Relaxed structures from a DFT study of CH2C(O)NC adsorbed on Ru(10-15)

They can include metastable forms and reference structures, such as a clean host or a free molecule. Learned potentials proposed many of the starting structures, and made any amorphous part.

A slab (C3H2NORu80), relaxed in rev-vdW-DF2 with the first 40 atoms held:
87
Lattice="12.5651 0 0 -1.1695 10.7792 0 0 0 22.5" pbc="T T F"
Ru 6.883 0.747 6
Ru 6.591 3.442 6
Ru 6.299 6.136 6
Ru 6.006 8.831 6
Ru 0.308 0.034 6.134
Ru 0.016 2.728 6.134
Ru -0.276 5.423 6.134
Ru -0.569 8.118 6.134
Ru 4.544 1.856 6.804
Ru 4.252 4.551 6.804
Ru 3.96 7.246 6.804
Ru 3.667 9.941 6.804
Ru 10.535 1.143 6.937
Ru 10.242 3.838 6.937
Ru 9.95 6.533 6.937
Ru 9.657 9.227 6.937
Ru 2.498 0.271 7.607
Ru 2.205 2.966 7.607
Ru 1.913 5.661 7.607
Ru 1.621 8.355 7.607
Ru 8.196 2.252 7.741
Ru 7.903 4.947 7.741
Ru 7.611 7.642 7.741
Ru 7.318 10.337 7.741
Ru 0.159 1.381 8.411
Ru -0.134 4.075 8.411
Ru -0.426 6.77 8.411
Ru -0.718 9.465 8.411
Ru 6.149 0.667 8.544
Ru 5.857 3.362 8.544
Ru 5.564 6.057 8.544
Ru 5.272 8.752 8.544
Ru 10.385 2.49 9.214
Ru 10.092 5.185 9.214
Ru 9.8 7.88 9.214
Ru 9.508 10.574 9.214
Ru 3.81 1.777 9.348
Ru 3.518 4.471 9.348
Ru 3.225 7.166 9.348
Ru 2.933 9.861 9.348
Ru 8.334 0.905 10.003
Ru 8.049 3.596 10.001
Ru 7.749 6.287 10.003
Ru 7.441 9.001 9.998
Ru 1.773 0.188 10.124
Ru 1.473 2.89 10.117
Ru 1.177 5.575 10.113
Ru 0.894 8.277 10.12
Ru 6.001 2.01 10.799
Ru 5.707 4.701 10.8
Ru 5.424 7.408 10.818
Ru 5.122 10.102 10.801
Ru 11.982 1.294 10.94
Ru 11.391 6.691 10.943
Ru 11.13 9.383 10.921
Ru 11.672 3.994 10.953
Ru 3.334 5.809 11.639
Ru 3.933 0.416 11.654
Ru 9.621 2.409 11.735
Ru 3.63 3.124 11.652
Ru 9.342 5.082 11.697
Ru 9.04 7.817 11.692
Ru 3.047 8.51 11.656
Ru 8.773 10.525 11.746
Ru 1.609 1.55 12.327
Ru 1.255 4.229 12.339
Ru 1.017 6.91 12.32
Ru 0.687 9.61 12.346
Ru 7.54 0.837 12.479
Ru 7.261 3.487 12.467
Ru 6.974 6.161 12.521
Ru 6.695 8.894 12.55
Ru 11.9 2.628 13.088
Ru 11.576 5.366 13.102
Ru 11.269 8.04 13.142
Ru 10.992 10.749 13.116
Ru 5.309 1.933 13.228
Ru 4.991 4.608 13.236
Ru 4.674 7.327 13.244
Ru 4.44 10.015 13.231
C 9.474 9.287 13.281
N 8.429 8.523 13.798
C 8.752 7.274 14.358
O 10.002 6.979 14.533
C 7.658 6.379 14.644
H 7.968 5.443 15.116
H 6.812 6.863 15.151

A slab (C3H2NORu80), relaxed in rev-vdW-DF2 with the first 40 atoms held:
87
Lattice="12.5651 0 0 -1.1695 10.7792 0 0 0 22.5" pbc="T T F"
Ru 6.883 0.747 6
Ru 6.591 3.442 6
Ru 6.299 6.136 6
Ru 6.006 8.831 6
Ru 0.308 0.034 6.134
Ru 0.016 2.728 6.134
Ru -0.276 5.423 6.134
Ru -0.569 8.118 6.134
Ru 4.544 1.856 6.804
Ru 4.252 4.551 6.804
Ru 3.96 7.246 6.804
Ru 3.667 9.941 6.804
Ru 10.535 1.143 6.937
Ru 10.242 3.838 6.937
Ru 9.95 6.533 6.937
Ru 9.657 9.227 6.937
Ru 2.498 0.271 7.607
Ru 2.205 2.966 7.607
Ru 1.913 5.661 7.607
Ru 1.621 8.355 7.607
Ru 8.196 2.252 7.741
Ru 7.903 4.947 7.741
Ru 7.611 7.642 7.741
Ru 7.318 10.337 7.741
Ru 0.159 1.381 8.411
Ru -0.134 4.075 8.411
Ru -0.426 6.77 8.411
Ru -0.718 9.465 8.411
Ru 6.149 0.667 8.544
Ru 5.857 3.362 8.544
Ru 5.564 6.057 8.544
Ru 5.272 8.752 8.544
Ru 10.385 2.49 9.214
Ru 10.092 5.185 9.214
Ru 9.8 7.88 9.214
Ru 9.508 10.574 9.214
Ru 3.81 1.777 9.348
Ru 3.518 4.471 9.348
Ru 3.225 7.166 9.348
Ru 2.933 9.861 9.348
Ru 8.336 0.922 10.002
Ru 8.056 3.616 10.018
Ru 7.737 6.287 9.992
Ru 7.455 9.001 10.012
Ru 1.768 0.196 10.114
Ru 1.475 2.879 10.119
Ru 1.189 5.578 10.106
Ru 0.888 8.278 10.112
Ru 5.999 2.01 10.799
Ru 5.708 4.705 10.794
Ru 5.423 7.405 10.809
Ru 5.116 10.105 10.8
Ru 11.671 3.991 10.947
Ru 11.417 6.671 10.932
Ru 11.106 9.382 10.941
Ru 11.976 1.283 10.954
Ru 3.633 3.118 11.642
Ru 3.348 5.81 11.647
Ru 3.051 8.517 11.636
Ru 3.924 0.43 11.655
Ru 9.623 2.424 11.736
Ru 9.045 7.866 11.682
Ru 8.743 10.526 11.681
Ru 9.365 5.108 11.828
Ru 1.562 1.516 12.335
Ru 1.295 4.23 12.319
Ru 1.033 6.919 12.324
Ru 0.7 9.63 12.336
Ru 7.545 0.838 12.466
Ru 7.241 3.474 12.483
Ru 6.675 8.933 12.529
Ru 6.92 6.208 12.573
Ru 11.896 2.661 13.097
Ru 11.684 5.313 13.106
Ru 11.416 8.005 13.08
Ru 10.942 10.671 13.141
Ru 5.304 1.941 13.232
Ru 5.012 4.635 13.232
C 8.793 6.492 13.24
Ru 4.679 7.315 13.24
Ru 4.402 10.049 13.236
N 9.472 7.562 13.83
C 8.859 8.734 14.356
C 7.446 8.797 14.631
O 9.644 9.734 14.559
H 7.024 7.87 15.036
H 7.176 9.69 15.203

A slab (C3H2NORu80), relaxed in rev-vdW-DF2 with the first 40 atoms held:
87
Lattice="12.5651 0 0 -1.1695 10.7792 0 0 0 22.5" pbc="T T F"
Ru 6.883 0.747 6
Ru 6.591 3.442 6
Ru 6.299 6.136 6
Ru 6.006 8.831 6
Ru 0.308 0.034 6.134
Ru 0.016 2.728 6.134
Ru -0.276 5.423 6.134
Ru -0.569 8.118 6.134
Ru 4.544 1.856 6.804
Ru 4.252 4.551 6.804
Ru 3.96 7.246 6.804
Ru 3.667 9.941 6.804
Ru 10.535 1.143 6.937
Ru 10.242 3.838 6.937
Ru 9.95 6.533 6.937
Ru 9.657 9.227 6.937
Ru 2.498 0.271 7.607
Ru 2.205 2.966 7.607
Ru 1.913 5.661 7.607
Ru 1.621 8.355 7.607
Ru 8.196 2.252 7.741
Ru 7.903 4.947 7.741
Ru 7.611 7.642 7.741
Ru 7.318 10.337 7.741
Ru 0.159 1.381 8.411
Ru -0.134 4.075 8.411
Ru -0.426 6.77 8.411
Ru -0.718 9.465 8.411
Ru 6.149 0.667 8.544
Ru 5.857 3.362 8.544
Ru 5.564 6.057 8.544
Ru 5.272 8.752 8.544
Ru 10.385 2.49 9.214
Ru 10.092 5.185 9.214
Ru 9.8 7.88 9.214
Ru 9.508 10.574 9.214
Ru 3.81 1.777 9.348
Ru 3.518 4.471 9.348
Ru 3.225 7.166 9.348
Ru 2.933 9.861 9.348
Ru 8.348 0.897 10.014
Ru 8.056 3.596 10.008
Ru 7.76 6.291 10.018
Ru 7.452 8.997 10.001
Ru 1.767 0.188 10.116
Ru 1.479 2.886 10.111
Ru 1.186 5.584 10.118
Ru 0.885 8.276 10.114
Ru 5.997 2.021 10.796
Ru 5.708 4.703 10.797
Ru 5.423 7.41 10.798
Ru 5.124 10.099 10.793
Ru 11.676 3.99 10.934
Ru 11.391 6.697 10.941
Ru 11.972 1.301 10.95
Ru 11.123 9.392 10.951
Ru 3.925 0.432 11.643
Ru 3.644 3.126 11.634
Ru 3.35 5.81 11.641
Ru 3.049 8.507 11.637
Ru 9.63 2.395 11.737
Ru 9.338 5.096 11.734
Ru 9.073 7.74 11.71
Ru 8.782 10.526 11.794
Ru 1.594 1.541 12.325
Ru 1.286 4.236 12.317
Ru 1.006 6.923 12.334
Ru 0.733 9.62 12.327
Ru 7.524 0.849 12.476
Ru 7.264 3.513 12.473
Ru 6.95 6.172 12.473
Ru 6.634 8.892 12.587
Ru 12.285 0.012 13.124
Ru 11.892 2.699 13.092
Ru 11.616 5.322 13.088
Ru 5.31 1.939 13.233
Ru 5.022 4.628 13.235
Ru 4.719 7.318 13.231
Ru 11.339 8.024 13.178
C 8.522 9.066 13.239
Ru 4.429 10.027 13.23
N 9.266 8.507 14.204
C 10.306 9.141 14.875
O 10.385 10.461 14.947
C 11.319 8.25 15.367
H 10.982 7.287 15.758
H -0.385 8.702 15.86

A slab (C3H2NORu80), relaxed in rev-vdW-DF2 with the first 40 atoms held:
87
Lattice="12.5651 0 0 -1.1695 10.7792 0 0 0 22.5" pbc="T T F"
Ru 6.883 0.747 6
Ru 6.591 3.442 6
Ru 6.299 6.136 6
Ru 6.006 8.831 6
Ru 0.308 0.034 6.134
Ru 0.016 2.728 6.134
Ru -0.276 5.423 6.134
Ru -0.569 8.118 6.134
Ru 4.544 1.856 6.804
Ru 4.252 4.551 6.804
Ru 3.96 7.246 6.804
Ru 3.667 9.941 6.804
Ru 10.535 1.143 6.937
Ru 10.242 3.838 6.937
Ru 9.95 6.533 6.937
Ru 9.657 9.227 6.937
Ru 2.498 0.271 7.607
Ru 2.205 2.966 7.607
Ru 1.913 5.661 7.607
Ru 1.621 8.355 7.607
Ru 8.196 2.252 7.741
Ru 7.903 4.947 7.741
Ru 7.611 7.642 7.741
Ru 7.318 10.337 7.741
Ru 0.159 1.381 8.411
Ru -0.134 4.075 8.411
Ru -0.426 6.77 8.411
Ru -0.718 9.465 8.411
Ru 6.149 0.667 8.544
Ru 5.857 3.362 8.544
Ru 5.564 6.057 8.544
Ru 5.272 8.752 8.544
Ru 10.385 2.49 9.214
Ru 10.092 5.185 9.214
Ru 9.8 7.88 9.214
Ru 9.508 10.574 9.214
Ru 3.81 1.777 9.348
Ru 3.518 4.471 9.348
Ru 3.225 7.166 9.348
Ru 2.933 9.861 9.348
Ru 8.335 0.905 10.01
Ru 8.028 3.608 10.003
Ru 7.749 6.297 10.001
Ru 7.467 8.99 10.003
Ru 1.765 0.185 10.113
Ru 1.48 2.889 10.122
Ru 1.186 5.579 10.123
Ru 0.89 8.278 10.115
Ru 6.009 2.018 10.82
Ru 5.705 4.711 10.8
Ru 5.418 7.403 10.8
Ru 5.12 10.085 10.802
Ru 11.983 1.307 10.948
Ru 11.713 3.991 10.916
Ru 11.398 6.683 10.942
Ru 11.091 9.38 10.953
Ru 3.924 0.422 11.639
Ru 3.636 3.119 11.648
Ru 3.05 8.516 11.647
Ru 9.641 2.413 11.727
Ru 9.357 5.145 11.738
Ru 3.346 5.804 11.652
Ru 9.039 7.798 11.735
Ru 8.76 10.481 11.699
Ru 1.606 1.522 12.325
Ru 1.282 4.231 12.349
Ru 1.024 6.939 12.327
Ru 0.685 9.611 12.336
Ru 7.536 0.785 12.511
Ru 6.954 6.225 12.476
Ru 6.678 8.875 12.466
Ru 7.268 3.504 12.554
Ru 11.877 2.609 13.146
Ru 11.576 5.351 13.114
Ru 11.319 8.019 13.09
Ru 11.019 10.759 13.099
Ru 5.263 1.932 13.247
Ru 5.024 4.629 13.233
Ru 4.723 7.323 13.228
Ru 4.408 10.004 13.237
C 10.048 3.915 13.271
N 9.005 3.146 13.784
C 9.367 1.926 14.398
O 8.514 0.993 14.452
C 10.76 1.794 14.849
H 10.938 0.793 15.277
H 11.083 2.578 15.555

A slab (C3H2NORu80), relaxed in rev-vdW-DF2 with the first 40 atoms held:
87
Lattice="12.5651 0 0 -1.1695 10.7792 0 0 0 22.5" pbc="T T F"
Ru 6.883 0.747 6
Ru 6.591 3.442 6
Ru 6.299 6.136 6
Ru 6.006 8.831 6
Ru 0.308 0.034 6.134
Ru 0.016 2.728 6.134
Ru -0.276 5.423 6.134
Ru -0.569 8.118 6.134
Ru 4.544 1.856 6.804
Ru 4.252 4.551 6.804
Ru 3.96 7.246 6.804
Ru 3.667 9.941 6.804
Ru 10.535 1.143 6.937
Ru 10.242 3.838 6.937
Ru 9.95 6.533 6.937
Ru 9.657 9.227 6.937
Ru 2.498 0.271 7.607
Ru 2.205 2.966 7.607
Ru 1.913 5.661 7.607
Ru 1.621 8.355 7.607
Ru 8.196 2.252 7.741
Ru 7.903 4.947 7.741
Ru 7.611 7.642 7.741
Ru 7.318 10.337 7.741
Ru 0.159 1.381 8.411
Ru -0.134 4.075 8.411
Ru -0.426 6.77 8.411
Ru -0.718 9.465 8.411
Ru 6.149 0.667 8.544
Ru 5.857 3.362 8.544
Ru 5.564 6.057 8.544
Ru 5.272 8.752 8.544
Ru 10.385 2.49 9.214
Ru 10.092 5.185 9.214
Ru 9.8 7.88 9.214
Ru 9.508 10.574 9.214
Ru 3.81 1.777 9.348
Ru 3.518 4.471 9.348
Ru 3.225 7.166 9.348
Ru 2.933 9.861 9.348
Ru 8.339 0.919 10.004
Ru 8.056 3.617 10.019
Ru 7.738 6.288 9.997
Ru 7.456 8.999 10.017
Ru 1.768 0.198 10.115
Ru 1.475 2.879 10.12
Ru 1.189 5.578 10.108
Ru 0.888 8.278 10.11
Ru 6 2.007 10.799
Ru 5.707 4.707 10.795
Ru 5.42 7.404 10.812
Ru 5.117 10.108 10.802
Ru 11.671 3.993 10.947
Ru 11.415 6.671 10.932
Ru 11.114 9.383 10.941
Ru 11.972 1.286 10.951
Ru 3.928 0.428 11.65
Ru 3.634 3.117 11.64
Ru 3.348 5.81 11.642
Ru 3.051 8.516 11.64
Ru 9.626 2.422 11.736
Ru 9.056 7.867 11.674
Ru 8.751 10.522 11.689
Ru 9.363 5.109 11.832
Ru 1.564 1.52 12.34
Ru 1.293 4.231 12.321
Ru 1.028 6.921 12.327
Ru 0.706 9.63 12.336
Ru 7.545 0.842 12.467
Ru 7.239 3.476 12.483
Ru 6.669 8.921 12.508
Ru 6.914 6.208 12.581
Ru 11.893 2.657 13.098
Ru 11.679 5.314 13.107
Ru 11.401 8.005 13.081
Ru 10.98 10.669 13.146
Ru 5.304 1.939 13.231
Ru 5.011 4.632 13.234
C 8.785 6.511 13.239
Ru 4.677 7.319 13.243
Ru 4.406 10.041 13.236
N 9.482 7.547 13.857
C 8.902 8.736 14.395
O 7.649 8.927 14.417
C 9.86 9.747 14.838
H 9.358 10.584 15.341
H 10.678 9.328 15.448
